Relaxed structures from a DFT study of Te on Al's site at the top of the slip by 1/6[11-2] on (111) in Al (Fm-3m)

They can include metastable forms and reference structures, such as a clean host or a free molecule. Learned potentials proposed many of the starting structures, and made any amorphous part.

A guest at one site (Al119Te), relaxed in r2SCAN with the slip held:
120
Lattice="8.4746 -4.8928 0 0 9.7857 0 -0.5367 1.3211 23.1766" pbc="T T T"
Al 5.65 -1.633 1.091
Al 1.412 0.815 1.091
Al 4.237 0.814 1.09
Al 7.064 0.816 1.09
Al 0 3.262 1.09
Al 2.824 3.263 1.09
Al 5.649 3.262 1.09
Al 1.412 5.709 1.09
Al 4.238 5.709 1.089
Al 7.062 5.709 1.089
Al 0.001 8.154 1.089
Al 2.825 8.155 1.09
Al 4.239 -0.818 3.385
Al 7.068 -0.819 3.386
Al -0.004 1.629 3.385
Al 2.824 1.631 3.382
Al 5.653 1.629 3.384
Al 1.413 4.081 3.385
Al 4.238 4.081 3.385
Al 7.056 4.074 3.384
Al 0.001 6.524 3.395
Al 2.825 6.53 3.385
Al 5.651 6.525 3.395
Al 1.409 8.968 3.386
Al 7.071 -2.452 5.701
Al 2.826 -0.001 5.675
Al 5.668 -0.009 5.679
Al 1.413 2.447 5.674
Al 4.236 2.446 5.674
Al 7.054 2.441 5.698
Al 0.009 4.889 5.701
Al 2.826 4.914 5.679
Al 5.64 4.89 5.699
Al 1.412 7.349 5.701
Al 4.238 7.349 5.7
Al -0.019 9.774 5.678
Al 1.358 0.785 7.92
Al 4.292 0.783 7.926
Al 2.823 3.325 7.926
Al 5.676 -1.64 8.003
Al 7.088 0.796 7.998
Al 0.026 3.248 8.022
Al 5.625 3.248 8.011
Al 1.418 5.736 8.002
Al 4.233 5.74 7.998
Al 7.037 5.69 7.998
Al -0.028 8.142 7.997
Al 2.825 8.183 8.022
Al 7.069 -0.823 10.338
Al -0.095 1.604 10.335
Te 2.842 1.639 10.345
Al 5.75 1.626 10.329
Al 7.046 4.069 10.331
Al 1.378 4.158 10.348
Al 4.281 4.168 10.329
Al 0.005 6.517 10.331
Al 2.821 6.533 10.338
Al 5.646 6.531 10.331
Al 1.342 8.901 10.336
Al 4.288 -0.887 10.351
Al 7.958 -1.94 12.729
Al 6.525 0.497 12.736
Al 7.932 2.944 12.734
Al 5.117 2.954 12.743
Al 3.693 5.403 12.737
Al 6.516 5.397 12.733
Al 2.3 7.862 12.729
Al 5.128 -1.953 12.757
Al 0.849 0.49 12.762
Al 0.873 5.418 12.756
Al 3.722 0.471 12.853
Al 2.269 2.988 12.853
Al 7.934 -3.571 15.058
Al 3.703 -1.142 15.086
Al 6.527 -1.126 15.06
Al 2.285 1.318 15.087
Al 5.124 1.326 15.085
Al 7.934 1.324 15.061
Al 0.863 3.778 15.087
Al 3.711 3.776 15.085
Al 6.526 3.768 15.055
Al 2.288 6.216 15.061
Al 5.114 6.209 15.061
Al 0.874 8.655 15.058
Al 6.524 -2.757 17.366
Al 2.286 -0.314 17.373
Al 5.115 -0.311 17.369
Al 7.934 -0.307 17.374
Al 0.872 2.137 17.373
Al 3.701 2.137 17.375
Al 6.529 2.141 17.371
Al 2.288 4.586 17.369
Al 5.119 4.584 17.37
Al 7.939 4.583 17.363
Al 0.875 7.029 17.366
Al 3.701 7.024 17.374
Al 5.113 -1.943 19.672
Al 7.936 -1.94 19.671
Al 0.875 0.504 19.67
Al 3.701 0.504 19.67
Al 6.525 0.507 19.672
Al 2.288 2.954 19.671
Al 5.115 2.953 19.67
Al 7.939 2.953 19.672
Al 0.875 5.4 19.67
Al 3.701 5.398 19.672
Al 6.526 5.399 19.671
Al 2.288 7.844 19.672
Al 7.937 -3.572 21.968
Al 3.701 -1.126 21.967
Al 6.525 -1.125 21.967
Al 2.288 1.32 21.965
Al 5.114 1.321 21.967
Al 7.939 1.322 21.966
Al 0.874 3.768 21.967
Al 3.702 3.768 21.967
Al 6.526 3.768 21.967
Al 2.288 6.215 21.967
Al 5.113 6.215 21.967
Al 0.876 8.66 21.967

A guest at one site (Al119Te), relaxed in r2SCAN with the slip held:
120
Lattice="8.4746 -4.8928 0 0 9.7857 0 -0.5367 1.3211 23.1766" pbc="T T T"
Al 5.656 -1.635 1.08
Al 1.412 0.816 1.078
Al 4.241 0.815 1.079
Al 7.063 0.816 1.092
Al 0 3.265 1.08
Al 2.826 3.266 1.08
Al 5.643 3.258 1.081
Al 1.413 5.715 1.079
Al 4.238 5.708 1.091
Al 7.059 5.707 1.08
Al -0.003 8.152 1.08
Al 2.826 8.152 1.08
Al 4.256 -0.826 3.37
Al 7.071 -0.818 3.394
Al 0 1.631 3.366
Al 2.825 1.631 3.366
Al 5.641 1.626 3.394
Al 1.413 4.099 3.37
Al 4.228 4.074 3.394
Al 7.042 4.065 3.369
Al 0 6.533 3.392
Al 2.826 6.532 3.393
Al 5.658 6.519 3.393
Al 1.413 8.969 3.367
Al 2.881 -0.03 5.611
Al 1.413 2.51 5.61
Al -0.056 9.755 5.61
Al 7.085 -2.458 5.714
Al 5.67 -0.017 5.7
Al 4.213 2.433 5.716
Al 7.039 2.436 5.697
Al 0.004 4.917 5.699
Al 2.821 4.918 5.699
Al 5.629 4.878 5.697
Al 4.26 7.33 5.7
Al 1.414 7.363 5.714
Al 5.65 -1.628 8.025
Te 1.408 0.813 7.994
Al 4.329 0.817 8.028
Al 7.064 0.814 8.017
Al -0.046 3.341 8.027
Al 2.872 3.341 8.027
Al 5.65 3.262 8.015
Al 1.414 5.706 8.025
Al 4.237 5.71 8.017
Al 6.969 5.712 8.016
Al -0.043 8.072 8.017
Al 2.87 8.075 8.029
Al 4.211 -0.798 10.342
Al 5.681 1.648 10.348
Al 1.415 4.046 10.343
Al 4.267 4.096 10.348
Al 7.087 4.091 10.319
Al 0.001 6.491 10.348
Al 5.622 6.541 10.347
Al 7.038 -0.812 10.363
Al -0.049 1.65 10.444
Al 2.877 1.66 10.45
Al 2.815 6.501 10.363
Al 1.407 8.919 10.443
Al 5.11 -1.936 12.739
Al 6.524 0.514 12.744
Al 5.103 2.947 12.732
Al 7.939 2.955 12.721
Al 0.877 5.394 12.74
Al 3.707 5.393 12.744
Al 6.53 5.398 12.721
Al 7.927 -1.922 12.772
Al 0.888 0.511 12.772
Al 3.703 0.49 12.776
Al 2.277 2.963 12.777
Al 2.297 7.826 12.771
Al 6.527 3.768 15.046
Al 7.933 -3.571 15.062
Al 3.704 -1.13 15.069
Al 6.52 -1.121 15.065
Al 2.289 1.322 15.072
Al 5.116 1.326 15.059
Al 7.937 1.324 15.051
Al 0.873 3.773 15.069
Al 3.706 3.767 15.058
Al 2.289 6.207 15.065
Al 5.115 6.212 15.052
Al 0.873 8.655 15.062
Al 6.523 -2.756 17.359
Al 2.288 -0.313 17.362
Al 5.113 -0.308 17.363
Al 7.935 -0.306 17.36
Al 0.874 2.138 17.363
Al 3.703 2.138 17.36
Al 6.527 2.137 17.359
Al 2.289 4.582 17.363
Al 5.114 4.584 17.359
Al 7.937 4.581 17.358
Al 0.876 7.028 17.361
Al 3.702 7.025 17.362
Al 5.113 -1.94 19.661
Al 7.936 -1.94 19.661
Al 0.875 0.504 19.66
Al 3.701 0.506 19.662
Al 6.526 0.507 19.661
Al 2.289 2.952 19.661
Al 5.114 2.952 19.661
Al 7.938 2.951 19.661
Al 0.876 5.4 19.661
Al 3.701 5.399 19.662
Al 6.524 5.398 19.662
Al 2.288 7.844 19.661
Al 7.938 -3.572 21.959
Al 3.701 -1.127 21.959
Al 6.525 -1.125 21.957
Al 2.288 1.32 21.959
Al 5.115 1.322 21.958
Al 7.937 1.322 21.958
Al 0.875 3.77 21.959
Al 3.7 3.768 21.958
Al 6.526 3.767 21.957
Al 2.289 6.214 21.957
Al 5.112 6.214 21.958
Al 0.876 8.661 21.958

A guest at one site (Al119Te), relaxed in r2SCAN with the slip held:
120
Lattice="8.4746 -4.8928 0 0 9.7857 0 -0.5367 1.3211 23.1766" pbc="T T T"
Al 5.658 -1.636 1.087
Al 1.412 0.815 1.061
Al 4.253 0.806 1.068
Al 7.07 0.811 1.088
Al 0 3.262 1.061
Al 2.825 3.262 1.061
Al 5.642 3.258 1.087
Al 1.413 5.728 1.069
Al 4.23 5.704 1.088
Al 7.045 5.698 1.068
Al 0 8.164 1.087
Al 2.825 8.163 1.087
Al -0.052 1.602 3.31
Al 2.876 1.603 3.309
Al 1.413 4.136 3.31
Al 4.261 -0.826 3.39
Al 7.086 -0.828 3.407
Al 5.671 1.615 3.39
Al 4.214 4.064 3.406
Al 7.039 4.067 3.389
Al 0.003 6.549 3.389
Al 2.822 6.549 3.389
Al 5.629 6.509 3.389
Al 1.413 8.996 3.407
Al 6.97 -2.446 5.714
Al 2.871 -0.08 5.715
Al 5.65 0.001 5.714
Te 1.411 2.445 5.731
Al 4.329 2.447 5.713
Al 7.062 2.446 5.712
Al 5.65 4.893 5.713
Al -0.045 4.973 5.713
Al 2.87 4.972 5.712
Al 1.413 7.339 5.714
Al 4.237 7.339 5.712
Al -0.046 9.705 5.715
Al 5.626 -1.612 8.035
Al 4.213 0.828 8.02
Al 7.036 0.826 8.035
Al 5.672 3.278 8.034
Al 1.412 5.682 8.02
Al 4.262 5.72 8.033
Al 7.087 5.722 8.019
Al 0.004 8.125 8.035
Al 2.821 8.127 8.036
Al 1.414 0.749 8.126
Al -0.057 3.296 8.126
Al 2.883 3.295 8.125
Al 4.228 -0.811 10.346
Al 5.643 1.636 10.349
Al 7.071 4.081 10.344
Al -0.001 6.513 10.347
Al 2.826 6.517 10.349
Al 5.658 6.528 10.344
Al 7.041 -0.807 10.374
Al -0.001 1.63 10.382
Al 2.825 1.632 10.381
Al 1.413 4.078 10.38
Al 4.263 4.092 10.368
Al 1.408 8.946 10.373
Al 5.112 -1.941 12.732
Al 7.937 -1.936 12.749
Al 0.878 0.501 12.749
Al 3.704 0.501 12.742
Al 6.523 0.513 12.745
Al 5.113 2.951 12.739
Al 7.937 2.952 12.732
Al 0.873 5.404 12.742
Al 3.7 5.399 12.738
Al 6.526 5.398 12.733
Al 2.292 7.839 12.745
Al 2.287 2.951 12.751
Al 3.703 3.768 15.049
Al 6.526 3.767 15.049
Al 5.112 6.215 15.048
Al 7.937 -3.573 15.05
Al 3.702 -1.128 15.052
Al 6.523 -1.124 15.05
Al 2.289 1.319 15.054
Al 5.113 1.322 15.053
Al 7.937 1.323 15.05
Al 0.875 3.77 15.055
Al 2.289 6.213 15.052
Al 0.876 8.659 15.052
Al 6.524 -2.757 17.351
Al 2.288 -0.311 17.351
Al 5.113 -0.309 17.351
Al 7.936 -0.309 17.352
Al 0.875 2.135 17.35
Al 3.701 2.137 17.352
Al 6.526 2.137 17.35
Al 2.29 4.583 17.352
Al 5.113 4.583 17.351
Al 7.938 4.582 17.35
Al 0.876 7.031 17.351
Al 3.701 7.03 17.351
Al 5.112 -1.941 19.652
Al 7.938 -1.941 19.652
Al 0.876 0.506 19.652
Al 3.701 0.504 19.652
Al 6.525 0.506 19.652
Al 2.288 2.951 19.652
Al 5.114 2.953 19.652
Al 7.937 2.953 19.651
Al 0.875 5.4 19.653
Al 3.7 5.399 19.652
Al 6.526 5.397 19.651
Al 2.29 7.845 19.651
Al 7.934 -3.574 21.949
Al 6.522 -1.127 21.948
Al 2.29 1.318 21.949
Al 5.119 1.318 21.948
Al 7.938 1.324 21.949
Al 0.875 3.768 21.945
Al 3.704 3.766 21.948
Al 2.288 6.218 21.948
Al 5.107 6.211 21.948
Al 0.876 8.667 21.947
Al 3.701 -1.126 21.96
Al 6.526 3.768 21.96

A guest at one site (Al119Te), relaxed in r2SCAN with the slip held:
120
Lattice="8.4746 -4.8928 0 0 9.7857 0 -0.5367 1.3211 23.1766" pbc="T T T"
Al 1.36 0.786 1.002
Al 4.29 0.787 1.001
Al 2.825 3.322 1.001
Al 5.671 -1.642 1.083
Al 7.083 0.801 1.084
Al 5.628 3.249 1.099
Al 0.022 3.25 1.099
Al 1.415 5.732 1.082
Al 4.235 5.733 1.082
Al 7.042 5.694 1.083
Al -0.022 8.144 1.083
Al 2.825 8.178 1.099
Al 8.381 -3.261 3.406
Al 4.283 -0.897 3.405
Al 7.061 -0.815 3.405
Te 2.824 1.631 3.399
Al 5.744 1.633 3.404
Al 7.063 4.078 3.405
Al 1.365 4.157 3.403
Al 4.285 4.158 3.404
Al 0.001 6.523 3.405
Al 2.825 6.523 3.405
Al 5.649 6.524 3.405
Al 1.366 8.889 3.406
Al 7.042 -2.431 5.729
Al 5.627 0.013 5.714
Al 7.083 2.462 5.729
Al -0.022 4.903 5.729
Al 2.825 4.867 5.713
Al 5.672 4.903 5.729
Al 1.416 7.315 5.73
Al 4.234 7.315 5.73
Al 0.023 9.798 5.714
Al 2.824 -0.059 5.81
Al 1.36 2.474 5.81
Al 4.29 2.476 5.809
Al 5.642 -1.628 8.034
Al 7.056 0.82 8.034
Al 1.411 5.701 8.034
Al 4.238 5.701 8.035
Al 7.069 5.712 8.034
Al 0.007 8.157 8.034
Al 1.412 0.815 8.059
Al 4.237 0.816 8.06
Al -0.015 3.27 8.053
Al 2.825 3.263 8.059
Al 5.666 3.272 8.053
Al 2.824 8.136 8.053
Al 0 6.523 10.347
Al 5.649 6.524 10.347
Al 4.237 -0.819 10.357
Al 7.057 -0.812 10.357
Al -0.004 1.632 10.357
Al 2.825 1.631 10.362
Al 5.654 1.633 10.357
Al 1.41 4.079 10.357
Al 4.242 4.08 10.357
Al 7.067 4.08 10.357
Al 2.825 6.519 10.358
Al 1.412 8.966 10.357
Al 5.113 -1.944 12.735
Al 7.937 -1.939 12.734
Al 0.876 0.505 12.733
Al 3.702 0.504 12.736
Al 6.526 0.506 12.736
Al 2.288 2.954 12.736
Al 5.114 2.952 12.734
Al 7.938 2.951 12.735
Al 0.874 5.4 12.733
Al 3.7 5.398 12.736
Al 6.524 5.4 12.734
Al 2.289 7.845 12.736
Al 7.937 -3.572 15.044
Al 3.701 -1.126 15.044
Al 6.525 -1.125 15.044
Al 2.288 1.32 15.043
Al 5.114 1.321 15.044
Al 7.939 1.321 15.043
Al 0.875 3.768 15.044
Al 3.702 3.768 15.044
Al 6.526 3.767 15.043
Al 2.288 6.215 15.043
Al 5.113 6.214 15.044
Al 0.875 8.659 15.044
Al 6.525 -2.756 17.343
Al 2.288 -0.309 17.344
Al 5.113 -0.312 17.343
Al 7.938 -0.31 17.344
Al 0.875 2.136 17.343
Al 3.7 2.135 17.343
Al 6.526 2.137 17.343
Al 2.287 4.585 17.344
Al 5.113 4.583 17.344
Al 7.938 4.582 17.342
Al 0.875 7.03 17.343
Al 3.702 7.03 17.342
Al 7.935 -1.942 19.642
Al 0.872 0.504 19.642
Al 3.703 0.503 19.643
Al 6.531 0.502 19.642
Al 2.288 2.952 19.639
Al 5.116 2.951 19.641
Al 0.876 5.402 19.643
Al 3.701 5.402 19.642
Al 6.52 5.396 19.642
Al 2.288 7.851 19.641
Al 5.113 -1.941 19.652
Al 7.939 2.952 19.652
Al 7.921 -3.582 21.935
Al 2.288 1.32 21.928
Al 5.129 1.312 21.935
Al 0.876 3.768 21.928
Al 3.701 3.768 21.929
Al 2.288 6.233 21.935
Al 3.7 -1.118 21.953
Al 6.533 -1.13 21.954
Al 7.945 1.317 21.955
Al 6.518 3.764 21.953
Al 5.106 6.211 21.954
Al 0.876 8.669 21.953

A guest at one site (Al119Te), relaxed in r2SCAN with the slip held:
120
Lattice="8.4746 -4.8928 0 0 9.7857 0 -0.5367 1.3211 23.1766" pbc="T T T"
Al 5.649 -1.631 1.098
Al 8.427 -1.55 1.097
Te 1.416 0.817 1.102
Al 4.331 0.815 1.098
Al 7.062 0.815 1.099
Al 8.428 3.182 1.1
Al 2.871 3.343 1.097
Al 5.649 3.262 1.098
Al 1.412 5.708 1.098
Al 4.237 5.708 1.098
Al 6.969 5.708 1.099
Al 2.871 8.073 1.1
Al 4.215 -0.804 3.405
Al 7.04 -0.805 3.42
Al 5.671 1.646 3.42
Al 1.412 4.053 3.405
Al 4.26 4.088 3.42
Al 7.085 4.09 3.404
Al 0.003 6.499 3.421
Al 2.822 6.5 3.421
Al 5.629 6.539 3.42
Al -0.053 1.659 3.502
Al 2.878 1.661 3.502
Al 1.411 8.91 3.502
Al 7.046 -2.437 5.745
Al 5.643 0.004 5.726
Al 7.069 2.45 5.726
Al 4.254 2.457 5.745
Al 0 4.885 5.726
Al 2.825 4.885 5.727
Al 5.657 4.897 5.726
Al 1.412 7.32 5.745
Al 4.23 7.343 5.725
Al 2.825 0 5.752
Al 1.412 2.447 5.751
Al -0.001 9.785 5.751
Al 5.644 -1.627 8.04
Al 1.413 0.815 8.044
Al 4.241 0.817 8.041
Al 7.061 0.816 8.03
Al -0.002 3.265 8.04
Al 2.829 3.264 8.04
Al 5.655 3.265 8.04
Al 1.413 5.702 8.041
Al 4.237 5.708 8.03
Al 7.058 5.709 8.041
Al -0.001 8.151 8.04
Al 2.825 8.152 8.04
Al 4.237 -0.816 10.347
Al 7.062 -0.814 10.347
Al 0 1.632 10.347
Al 2.825 1.632 10.347
Al 5.65 1.631 10.349
Al 1.412 4.077 10.347
Al 4.238 4.078 10.348
Al 7.063 4.077 10.347
Al -0.001 6.524 10.349
Al 2.825 6.523 10.348
Al 5.649 6.523 10.348
Al 1.413 8.969 10.347
Al 5.112 -1.94 12.726
Al 7.937 -1.94 12.726
Al 0.876 0.505 12.725
Al 3.701 0.505 12.726
Al 6.527 0.506 12.726
Al 2.289 2.953 12.726
Al 5.113 2.952 12.726
Al 7.937 2.951 12.726
Al 0.876 5.399 12.726
Al 3.7 5.399 12.726
Al 6.525 5.398 12.727
Al 2.289 7.844 12.726
Al 7.938 -3.572 15.035
Al 3.7 -1.127 15.035
Al 6.526 -1.126 15.035
Al 2.288 1.32 15.035
Al 5.114 1.321 15.034
Al 7.938 1.322 15.034
Al 0.875 3.769 15.035
Al 3.7 3.768 15.035
Al 6.525 3.767 15.034
Al 2.289 6.214 15.033
Al 5.113 6.214 15.034
Al 0.876 8.661 15.036
Al 6.522 -2.758 17.333
Al 2.29 -0.313 17.334
Al 5.118 -0.313 17.333
Al 7.938 -0.307 17.334
Al 0.875 2.137 17.329
Al 3.704 2.136 17.332
Al 6.526 2.137 17.343
Al 2.289 4.586 17.333
Al 5.108 4.581 17.333
Al 7.934 4.581 17.334
Al 0.876 7.035 17.332
Al 3.701 7.029 17.343
Al 5.12 -1.945 19.648
Al 7.938 -1.941 19.623
Al 0.876 0.505 19.623
Al 3.716 0.496 19.629
Al 6.533 0.502 19.648
Al 5.106 2.948 19.647
Al 2.289 2.953 19.624
Al 7.937 2.96 19.647
Al 0.876 5.418 19.629
Al 3.693 5.395 19.648
Al 6.509 5.388 19.63
Al 2.288 7.853 19.647
Al 2.341 1.293 21.87
Al 7.941 1.345 21.949
Al 0.876 3.827 21.87
Al 2.285 6.239 21.949
Al 5.092 6.199 21.95
Al 7.886 6.185 21.871
Al 3.723 -1.136 21.95
Al 6.548 -1.138 21.966
Al 5.134 1.306 21.95
Al 3.678 3.755 21.966
Al 6.503 3.757 21.95
Al 0.876 8.685 21.966
